Relaxed crystal structures

Ti2W3N6 (P63/mcm), relaxed in r2SCAN:
{"group": "P6_3/mcm", "cell": {"a": 4.997, "c": 10.494}, "sites": [["Ti", "4d", "1/3", "2/3", 0], ["W", "6g", 0.3276, 0, 0.25], ["N", "12k", 0.6593, 0, 0.1273]]}

TiW2N3 (P-62c), relaxed in r2SCAN:
{"group": "P-62c", "cell": {"a": 4.946, "c": 5.604}, "sites": [["Ti", "2c", "1/3", "2/3", 0.25], ["W", "2d", "2/3", "1/3", 0.25], ["W", "2b", 0, 0, 0.25], ["N", "6g", 0.334, 0, 0]]}

TiW2N3 (R32), relaxed in r2SCAN:
{"group": "R32", "cell": {"a": 4.944, "c": 8.408}, "sites": [["Ti", "3a", 0, 0, 0], ["W", "6c", 0, 0, 0.3311], ["N", "9e", 0.3342, 0, 0.5]]}

TiW2N4 (Pnnm), relaxed in r2SCAN:
{"group": "Pnnm", "cell": {"a": 4.982, "b": 10.218, "c": 2.899}, "sites": [["Ti", "2a", 0, 0, 0], ["W", "4g", 0.6456, 0.2421, 0], ["N", "4g", 0.3015, 0.1324, 0], ["N", "4g", 0.3263, 0.3807, 0]]}
